Relaxed structures from a DFT study of interstitial O in amorphous InGaZnO4 (cooled at 3 K/ps)

They can include metastable forms and reference structures, such as a clean host or a free molecule. Learned potentials proposed many of the starting structures, and made any amorphous part.

A periodic cell (Ga24In24O97Zn24, charge -1, net moment 1 μB), relaxed in HSE06:
169
Lattice="12.8569 0 0 0 12.8569 0 0 0 12.8569" pbc="T T T"
Ga 2.458 1.228 0.184
In 7.983 2.847 0.247
Ga 9.655 7.369 0.249
O 9.899 9.143 0.292
Zn 2.385 11.121 0.334
O 1.158 12.694 0.426
Zn 10.214 0.005 0.729
O 6.45 4.425 0.678
O 6.671 9.229 0.722
Zn 0.03 7.016 0.775
Ga 4.677 4.016 0.901
O 3.848 7.067 0.866
In 5.429 0.521 0.957
O 4.08 2.191 1.025
O 11.017 6.402 1.041
Zn 4.304 8.941 0.969
Zn 0.269 3.757 1.113
O 8.047 6.797 1.05
O 0.157 8.836 1.239
Zn 7.389 11.01 1.33
O 1.4 2.245 1.511
O 1.01 5.507 1.475
In 11.265 10.105 1.536
O 7.011 1.626 1.696
O 9.206 3.773 1.662
O 9.121 11.671 1.838
O 11.383 0.869 2.047
O 2.827 10.17 2.038
Ga 6.823 8.027 2.197
O 5.78 11.766 2.214
In 0.524 0.345 2.439
Zn 10.488 2.516 2.415
In 7.84 5.121 2.422
O 3.992 4.494 2.526
Ga 11.108 5.57 2.719
O 5.058 8.67 2.785
O 12.837 11.118 2.795
In 2.928 2.627 2.92
O 11.845 3.886 2.883
O 2.753 0.393 3.018
In 4.193 6.618 2.991
In 1.249 9.183 2.964
O 6.322 6.416 3.104
Ga 1.249 5.792 3.242
O 8.055 8.825 3.297
In 4.42 10.716 3.285
Ga 7.38 2.065 3.4
O 2.264 7.312 3.482
O 10.813 9.438 3.473
Zn 9.469 12.592 3.482
O 9.531 6.005 3.602
O 9.15 1.698 3.789
O 12.436 6.465 3.769
O 7.069 3.804 3.88
Zn 9.744 7.968 3.937
O 1.725 4.186 4.064
O 0.712 1.432 4.445
O 6.402 1.044 4.58
Ga 7.633 9.886 4.681
In 11.891 10.662 4.704
Zn 12.822 3.581 4.793
O 8.347 11.585 4.849
O 3.777 2.295 4.887
Zn 6.183 5.2 4.93
O 5.857 10.478 4.914
O 10.914 12.528 4.868
In 2.521 0.313 5.064
O 0.586 9.159 5.094
O 3.295 10.964 5.122
O 4.295 5.799 5.161
Zn 3.153 4.179 5.424
Zn 9.575 2.468 5.478
O 0.698 11.881 5.493
Ga 12.312 0.657 5.571
Zn 9.463 5.809 5.634
Ga 5.447 2.159 5.672
O 11.588 2.436 5.816
In 12.572 7.13 5.821
O 10.506 7.468 5.8
In 6.581 12.199 5.935
O 7.499 6.177 6.141
O 8.092 8.985 6.2
Ga 1.62 10.437 6.197
O 0.168 5.124 6.286
Ga 4.498 9.927 6.319
O 5.199 8.195 6.392
Zn 9.615 12.101 6.426
O 5.879 3.744 6.476
O 9.381 4.092 6.459
Ga 4.24 6.623 6.829
O 10.975 10.612 6.811
Ga 6.906 7.737 6.999
Zn 9.896 8.938 7.015
O 2.828 9.283 6.976
O 2.758 0.328 7.115
O 5.799 0.951 7.076
O 9.439 1.211 7.071
O 3.059 3.911 7.284
O 12.233 0.352 7.501
O 5.316 11.079 7.496
In 7.649 4.542 7.553
O 7.982 11.816 7.552
O 2.643 6.584 7.7
O 0.138 7.764 7.804
In 11.151 2.286 7.858
In 1.327 4.737 7.941
O 0.934 10.753 8.047
Zn 1.299 1.065 8.059
Zn 4.766 3.446 8.128
O 5.581 6.226 8.082
Ga 1.887 8.186 8.14
Ga 12.046 11.4 8.141
In 7.754 0.954 8.33
In 4.402 0.106 8.495
O 0.327 2.718 8.51
O 7.293 2.906 8.737
O 7.28 8.39 8.698
O 10.08 8.411 8.835
O 8.683 5.695 8.957
In 6.977 10.574 8.962
O 4.036 2.023 9.243
Zn 11.732 7.542 9.307
Ga 8.687 7.43 9.491
O 6.276 12.62 9.613
O 10.497 2.903 9.72
Ga 1.925 10.918 9.689
O 2.198 9.003 9.752
O 1.173 12.819 9.767
Ga 5.233 6.203 9.9
O 11.541 11.321 9.876
O 3.599 11.661 9.938
O 5.148 4.358 10.002
O 1.571 4.576 10.041
O 11.666 5.697 9.98
O 8.755 0.511 10.156
Zn 9.882 4.736 10.196
Zn 6.805 3.384 10.508
O 5.625 9.878 10.495
In 0.209 2.663 10.631
In 3.356 3.378 10.641
O 8.378 10.222 10.624
O 3.715 6.92 10.659
Zn 3.962 8.827 10.65
Ga 10.086 1.523 10.905
O 11.864 8.476 11.017
Ga 7.192 0.3 11.146
Ga 0.235 5.473 11.084
O 6.376 6.938 11.114
In 10.389 9.938 11.093
O 11.847 1.13 11.191
O 2.025 2.023 11.45
O 8.92 7.388 11.359
Zn 0.813 8.781 11.384
O 8.358 4.242 11.461
O 1.257 10.662 11.463
Ga 4.739 11.379 11.467
In 7.161 8.849 11.62
In 12.715 12.19 11.584
O 6.546 1.904 11.774
O 1.216 6.831 11.924
O 12.588 4.038 12.118
Zn 7.357 5.753 12.242
Ga 3.039 6.316 12.295
O 3.805 9.945 12.295
O 3.539 4.542 12.383
O 6.407 11.998 12.353
O 9.405 1.426 12.585
O 11.168 11.378 12.671
O 3.784 12.673 12.669

A periodic cell (Ga24In24O97Zn24, charge -1, net moment 1 μB), relaxed in HSE06:
169
Lattice="12.8569 0 0 0 12.8569 0 0 0 12.8569" pbc="T T T"
Ga 2.472 1.28 0.172
In 7.961 2.81 0.248
Ga 9.678 7.364 0.257
O 9.883 9.146 0.292
Zn 2.442 11.205 0.273
O 1.203 12.743 0.407
O 6.46 4.415 0.683
Zn 10.232 12.845 0.695
Zn 0.048 7.003 0.76
O 3.858 7.117 0.847
O 6.648 9.212 0.767
Ga 4.679 4.019 0.889
Zn 4.415 8.96 0.95
In 5.423 0.511 0.979
O 4.076 2.187 1.016
O 11.034 6.394 1.041
Zn 0.271 3.759 1.097
O 8.065 6.793 1.054
O 0.16 8.826 1.216
Zn 7.391 11.056 1.303
O 1.41 2.271 1.527
O 1.014 5.502 1.48
In 11.287 10.112 1.508
O 9.21 3.73 1.624
O 6.978 1.645 1.73
O 9.143 11.665 1.84
O 2.89 10.176 1.909
O 11.397 0.899 1.962
Ga 6.837 8.022 2.243
O 5.779 11.777 2.25
In 0.534 0.363 2.409
Zn 10.5 2.511 2.433
In 7.859 5.106 2.408
O 4.001 4.499 2.516
Ga 11.131 5.573 2.723
O 5.061 8.671 2.825
O 0.023 11.122 2.77
In 2.933 2.635 2.934
O 11.846 3.885 2.888
In 1.28 9.216 2.906
O 2.777 0.405 3.028
In 4.196 6.629 2.979
O 6.328 6.401 3.095
Ga 1.263 5.805 3.242
In 4.419 10.716 3.293
Ga 7.38 2.072 3.427
O 2.27 7.337 3.448
O 8.063 8.807 3.352
O 10.836 9.441 3.438
Zn 9.445 12.571 3.488
O 9.541 6.002 3.585
O 9.156 1.692 3.78
O 12.447 6.463 3.775
O 7.106 3.821 3.895
Zn 9.775 7.974 3.917
O 1.744 4.203 4.073
O 0.703 1.439 4.412
O 6.427 1.058 4.638
Ga 7.628 9.874 4.728
In 11.899 10.662 4.686
Zn 12.836 3.584 4.787
O 10.919 12.524 4.826
O 3.782 2.301 4.912
Zn 6.186 5.219 4.926
O 5.857 10.485 4.932
O 8.35 11.577 4.889
In 2.505 0.323 5.077
O 0.594 9.162 5.057
O 3.297 10.969 5.105
O 4.296 5.817 5.158
Zn 3.166 4.192 5.437
Ga 12.309 0.655 5.546
Zn 9.591 2.499 5.454
O 0.703 11.893 5.465
Zn 9.448 5.83 5.619
Ga 5.441 2.158 5.713
O 11.594 2.443 5.799
In 12.566 7.126 5.816
O 10.498 7.485 5.783
In 6.578 12.192 5.964
O 7.494 6.204 6.149
Ga 1.598 10.431 6.184
O 0.166 5.113 6.285
O 8.065 9.011 6.273
Ga 4.493 9.937 6.33
O 9.378 4.114 6.446
O 5.187 8.206 6.391
Zn 9.627 12.109 6.434
O 5.889 3.753 6.477
Ga 4.209 6.644 6.83
O 10.955 10.621 6.798
O 9.439 1.228 7.019
Ga 6.873 7.744 7.04
Zn 9.902 8.946 7.02
O 2.826 9.293 6.962
O 2.723 0.331 7.132
O 5.803 0.945 7.138
O 3.096 3.967 7.304
O 12.173 0.331 7.458
In 7.653 4.566 7.544
O 5.34 11.071 7.52
O 7.953 11.872 7.609
O 2.606 6.624 7.688
In 11.176 2.276 7.84
O 0.095 7.753 7.792
In 1.326 4.735 7.938
O 0.881 10.667 7.987
Zn 4.788 3.458 8.142
O 5.574 6.268 8.08
Ga 1.831 8.232 8.122
Zn 1.221 0.899 8.192
Ga 12.041 11.398 8.163
In 7.775 1.034 8.269
In 4.35 0.107 8.505
O 0.318 2.681 8.547
O 7.27 2.94 8.737
O 7.24 8.406 8.752
O 10.057 8.404 8.843
O 8.667 5.693 8.976
In 6.999 10.588 8.999
O 4.094 2.029 9.27
Zn 11.712 7.529 9.312
Ga 8.67 7.428 9.506
O 10.445 2.855 9.69
O 2.112 9.039 9.744
Ga 1.862 11.009 9.685
O 3.623 11.532 9.839
O 1.046 12.696 9.796
Ga 5.241 6.233 9.903
O 11.43 11.295 9.865
O 6.119 12.453 9.921
O 8.722 0.471 10.031
O 5.151 4.39 9.994
O 1.585 4.602 10.02
O 11.657 5.678 9.974
Zn 9.886 4.71 10.191
Zn 6.778 3.383 10.519
Zn 3.877 8.889 10.529
In 3.35 3.415 10.616
O 3.724 6.971 10.643
O 5.598 9.793 10.611
In 0.194 2.606 10.654
O 8.338 10.202 10.664
Ga 10.046 1.457 10.851
O 11.852 8.455 11.025
Ga 0.243 5.457 11.064
O 6.397 6.906 11.137
In 10.377 9.924 11.094
Ga 7.343 0.315 11.272
O 11.768 1.162 11.346
Ga 4.893 11.588 11.286
O 8.935 7.373 11.37
Zn 0.79 8.789 11.412
O 2.032 2.112 11.479
O 8.375 4.2 11.465
In 12.74 12.196 11.497
O 1.334 10.626 11.564
In 7.189 8.791 11.689
O 6.522 1.906 11.766
O 1.222 6.821 11.914
O 12.585 4.032 12.105
Zn 7.386 5.717 12.246
O 4.015 10.006 12.21
Ga 3.057 6.35 12.277
O 9.136 1.169 12.443
O 3.571 4.58 12.368
O 6.535 12.017 12.477
O 11.216 11.369 12.649
O 3.835 12.681 12.576

A periodic cell (Ga24In24O97Zn24, charge -2), relaxed in r2SCAN:
169
Lattice="12.8569 0 0 0 12.8569 0 0 0 12.8569" pbc="T T T"
Ga 2.463 1.221 0.174
Ga 9.666 7.368 0.245
In 7.984 2.841 0.253
O 9.86 9.151 0.287
Zn 2.36 11.101 0.304
O 1.171 12.698 0.424
O 6.464 4.43 0.682
O 6.662 9.237 0.736
Zn 10.253 12.854 0.689
Zn 0.039 7.018 0.762
In 5.446 0.536 0.927
Ga 4.681 4.033 0.907
O 3.852 7.088 0.877
O 4.085 2.205 1.027
O 11.025 6.394 1.033
O 8.051 6.796 1.048
Zn 4.323 8.964 0.977
Zn 0.288 3.748 1.096
O 0.13 8.831 1.242
Zn 7.41 11.019 1.31
O 1.403 2.24 1.534
O 1.024 5.506 1.462
In 11.241 10.126 1.53
O 9.244 3.779 1.642
O 7.017 1.635 1.71
O 9.159 11.645 1.821
O 11.367 0.861 2.044
O 2.815 10.179 2.024
Ga 6.816 8.033 2.204
O 5.814 11.784 2.209
In 0.534 0.335 2.43
Zn 10.502 2.515 2.414
In 7.855 5.123 2.423
O 4.017 4.5 2.546
Ga 11.113 5.56 2.711
O 5.054 8.687 2.8
O 12.823 11.121 2.798
In 2.945 2.618 2.931
O 11.864 3.878 2.876
O 2.808 0.363 3.039
In 4.192 6.637 3.01
In 1.233 9.192 2.963
O 6.331 6.418 3.119
Ga 1.252 5.795 3.234
O 8.072 8.816 3.29
In 4.396 10.783 3.27
Ga 7.376 2.062 3.417
Zn 9.494 12.599 3.449
O 2.255 7.32 3.502
O 10.805 9.425 3.475
O 9.54 5.991 3.614
O 9.155 1.702 3.778
O 12.434 6.466 3.756
O 7.1 3.81 3.899
Zn 9.748 7.955 3.947
O 1.738 4.191 4.063
O 0.723 1.449 4.423
O 6.378 1.047 4.581
Ga 7.646 9.903 4.657
In 11.871 10.66 4.721
Zn 12.837 3.573 4.779
O 8.354 11.606 4.82
O 10.908 12.546 4.848
O 3.76 2.308 4.92
Zn 6.183 5.206 4.926
O 5.857 10.475 4.891
In 2.525 0.32 5.099
O 0.573 9.152 5.098
O 3.295 10.98 5.129
O 4.295 5.803 5.167
Zn 3.136 4.194 5.444
Zn 9.564 2.493 5.455
O 0.7 11.893 5.473
Ga 12.317 0.666 5.556
Ga 5.434 2.162 5.691
Zn 9.493 5.801 5.656
O 11.578 2.449 5.775
In 12.588 7.131 5.814
O 10.508 7.469 5.812
In 6.577 12.194 5.931
O 7.521 6.182 6.122
O 8.108 9.006 6.187
Ga 1.609 10.435 6.202
O 0.176 5.107 6.265
Ga 4.501 9.919 6.303
O 5.216 8.186 6.383
Zn 9.626 12.125 6.422
O 5.887 3.756 6.47
O 9.405 4.09 6.493
Ga 4.24 6.624 6.845
O 10.968 10.623 6.803
O 2.837 9.252 6.932
O 9.406 1.237 7.036
Ga 6.93 7.748 6.976
Zn 9.907 8.961 7.019
O 5.78 0.951 7.089
O 2.725 0.319 7.16
O 3.096 3.946 7.309
O 12.171 0.354 7.463
O 5.325 11.071 7.484
O 7.993 11.816 7.538
In 7.635 4.561 7.564
O 2.646 6.6 7.725
In 11.136 2.317 7.831
O 0.138 7.717 7.819
In 1.321 4.738 7.95
O 0.898 10.658 7.996
Zn 4.795 3.447 8.146
O 5.603 6.204 8.08
Ga 1.877 8.218 8.145
Zn 1.231 0.937 8.189
Ga 12.062 11.421 8.164
In 7.731 0.962 8.317
In 4.379 0.102 8.523
O 0.317 2.71 8.507
O 7.261 2.919 8.749
O 7.289 8.377 8.687
O 10.094 8.421 8.839
O 8.705 5.691 8.96
In 6.98 10.574 8.959
O 4.088 2.034 9.276
Zn 11.74 7.533 9.311
Ga 8.7 7.429 9.487
O 6.284 12.616 9.637
O 10.498 2.896 9.727
O 2.178 9.05 9.747
Ga 1.887 11.021 9.701
O 1.058 12.715 9.769
Ga 5.231 6.223 9.9
O 11.428 11.309 9.853
O 3.648 11.584 9.92
O 5.157 4.378 10.022
O 1.573 4.59 10.049
O 11.664 5.677 9.963
O 8.774 0.495 10.105
Zn 9.894 4.731 10.206
Zn 6.781 3.372 10.528
O 5.638 9.853 10.493
In 0.193 2.645 10.632
In 3.355 3.398 10.648
O 3.709 6.951 10.647
Zn 3.932 8.874 10.624
O 8.37 10.22 10.625
Ga 10.073 1.508 10.903
O 11.855 8.423 11.044
Ga 0.232 5.477 11.087
O 6.377 6.928 11.13
In 10.389 9.925 11.084
Ga 7.251 0.289 11.165
O 11.805 1.189 11.365
O 8.93 7.357 11.356
Zn 0.812 8.778 11.361
O 2.014 2.1 11.502
O 8.369 4.223 11.456
O 1.254 10.626 11.512
Ga 4.766 11.38 11.456
In 12.73 12.21 11.48
In 7.163 8.843 11.632
O 6.527 1.885 11.785
O 1.221 6.84 11.92
O 12.566 4.051 12.127
Zn 7.379 5.745 12.231
Ga 3.049 6.348 12.293
O 3.829 9.954 12.304
O 3.551 4.574 12.394
O 6.454 11.975 12.364
O 9.271 1.306 12.543
O 11.202 11.377 12.645
O 3.806 12.685 12.638

A periodic cell (Ga24In24O97Zn24, charge -2), relaxed in HSE06:
169
Lattice="12.8569 0 0 0 12.8569 0 0 0 12.8569" pbc="T T T"
Ga 2.464 1.219 0.188
Ga 9.667 7.37 0.247
In 7.978 2.846 0.254
O 9.908 9.144 0.297
Zn 2.354 11.109 0.314
O 1.162 12.706 0.42
Zn 10.251 0.002 0.704
O 6.458 4.433 0.683
O 6.685 9.238 0.73
Zn 0.039 7.012 0.751
Ga 4.682 4.026 0.91
O 3.836 7.082 0.876
In 5.432 0.531 0.956
O 4.089 2.203 1.044
O 11.025 6.393 1.033
O 8.055 6.802 1.048
Zn 4.291 8.955 0.98
Zn 0.283 3.747 1.099
O 0.151 8.815 1.271
Zn 7.395 11.026 1.317
O 1.408 2.245 1.532
O 1.006 5.501 1.474
In 11.293 10.117 1.52
O 7.001 1.642 1.708
O 9.212 3.776 1.658
O 9.123 11.689 1.821
O 11.386 0.875 2.043
O 2.82 10.176 2.04
Ga 6.821 8.04 2.201
O 5.785 11.777 2.213
In 0.531 0.343 2.428
Zn 10.49 2.516 2.419
In 7.845 5.13 2.418
O 3.999 4.503 2.536
Ga 11.118 5.568 2.713
O 5.056 8.684 2.79
O 12.841 11.123 2.794
In 2.938 2.623 2.931
O 11.849 3.884 2.885
O 2.772 0.392 3.046
In 4.195 6.629 2.998
In 1.251 9.183 2.975
O 6.325 6.426 3.1
Ga 1.251 5.789 3.24
O 8.056 8.825 3.305
In 4.408 10.748 3.283
Ga 7.38 2.075 3.411
O 2.264 7.308 3.488
O 10.807 9.456 3.456
Zn 9.469 12.593 3.47
O 9.537 6.015 3.587
O 9.151 1.705 3.788
O 12.439 6.456 3.774
O 7.074 3.819 3.877
Zn 9.756 7.979 3.921
O 1.734 4.188 4.068
O 0.709 1.443 4.439
O 6.407 1.053 4.59
Ga 7.633 9.891 4.686
In 11.882 10.664 4.706
Zn 12.832 3.564 4.79
O 8.348 11.591 4.848
O 3.775 2.306 4.904
Zn 6.181 5.208 4.934
O 5.857 10.488 4.904
O 10.91 12.534 4.851
In 2.511 0.324 5.095
O 0.577 9.155 5.082
O 3.3 10.982 5.12
O 4.296 5.815 5.164
Zn 3.159 4.192 5.43
Zn 9.585 2.47 5.481
O 0.702 11.888 5.471
Ga 12.31 0.655 5.562
Zn 9.455 5.824 5.617
Ga 5.444 2.157 5.686
O 11.587 2.436 5.82
In 12.572 7.117 5.826
O 10.507 7.474 5.786
In 6.582 12.197 5.944
O 7.497 6.184 6.142
O 8.089 8.989 6.204
Ga 1.607 10.433 6.192
O 0.178 5.109 6.289
Ga 4.497 9.932 6.311
O 9.375 4.108 6.432
O 5.202 8.201 6.375
Zn 9.627 12.105 6.432
O 5.892 3.749 6.468
Ga 4.218 6.645 6.835
O 10.974 10.61 6.798
O 2.832 9.259 6.925
Ga 6.898 7.741 7.001
Zn 9.9 8.946 7.01
O 2.74 0.324 7.145
O 5.786 0.946 7.083
O 9.424 1.22 7.063
O 3.099 3.957 7.296
O 12.182 0.324 7.468
In 7.662 4.538 7.544
O 5.327 11.073 7.49
O 7.986 11.817 7.555
O 2.622 6.613 7.706
O 0.124 7.745 7.802
In 11.17 2.251 7.868
In 1.335 4.723 7.945
O 0.911 10.665 7.995
Zn 4.795 3.455 8.137
O 5.569 6.251 8.079
Ga 1.862 8.231 8.13
Zn 1.241 0.906 8.19
Ga 12.065 11.388 8.163
In 7.748 0.955 8.332
In 4.386 0.11 8.518
O 0.329 2.684 8.534
O 7.27 2.91 8.729
O 7.277 8.387 8.699
O 10.076 8.378 8.817
O 8.673 5.685 8.965
In 6.978 10.577 8.97
O 4.089 2.039 9.267
Zn 11.723 7.521 9.306
Ga 8.68 7.424 9.493
O 6.284 12.626 9.62
O 10.449 2.886 9.696
O 2.182 9.053 9.735
Ga 1.897 11.026 9.71
O 1.071 12.709 9.785
Ga 5.234 6.232 9.897
O 11.438 11.278 9.853
O 3.656 11.6 9.925
O 5.165 4.388 10.005
O 1.596 4.581 10.032
O 11.674 5.67 9.968
O 8.755 0.511 10.146
Zn 9.892 4.725 10.186
Zn 6.808 3.393 10.507
O 5.643 9.868 10.505
In 0.248 2.602 10.645
In 3.379 3.401 10.642
Zn 3.934 8.886 10.622
O 8.377 10.201 10.627
O 3.724 6.962 10.661
Ga 10.07 1.531 10.912
O 11.855 8.436 11.027
Ga 0.247 5.445 11.07
O 6.391 6.933 11.117
In 10.39 9.923 11.101
Ga 7.205 0.311 11.153
O 11.812 1.165 11.282
Zn 0.815 8.769 11.323
O 8.93 7.375 11.361
O 2.061 2.1 11.508
O 8.369 4.233 11.464
O 1.254 10.621 11.513
Ga 4.754 11.384 11.471
In 12.723 12.193 11.474
In 7.158 8.844 11.628
O 6.539 1.914 11.775
O 1.219 6.817 11.911
O 12.599 4.017 12.106
Zn 7.377 5.751 12.238
Ga 3.05 6.34 12.287
O 3.825 9.958 12.306
O 3.572 4.574 12.383
O 6.423 12.004 12.359
O 9.344 1.383 12.576
O 11.206 11.379 12.654
O 3.8 12.685 12.666
